Relaxed surfaces of TaWReC2N (Amm2)

Miller indices refer to the conventional cell with roughly a = 2.8 Å, b = 2.9 Å, c = 15.1 Å. A slab's termination, or an adsorbate's site, needn't be the most stable one. Unless it was free, the lattice is the bulk crystal's, which may come from another functional.

A (001) slab (4 C, 2 N, 2 Re, 2 Ta and 2 W atoms), relaxed in r2SCAN with the first 4 atoms held:
12
Lattice="2.8357 0 0 0 2.8957 0 0 0 28.3774" pbc="T T F"
C 1.418 0 12.534
W 0 1.448 13.343
N 1.418 1.448 15.034
Ta 0 0 15.913
N 1.418 0 7.649
Ta 0 1.448 8.281
C 1.418 1.448 10.033
Re 0 0 10.873
C 1.418 0 17.618
Re 0 1.448 18.445
C 1.418 1.448 20.155
W 0 0 20.843
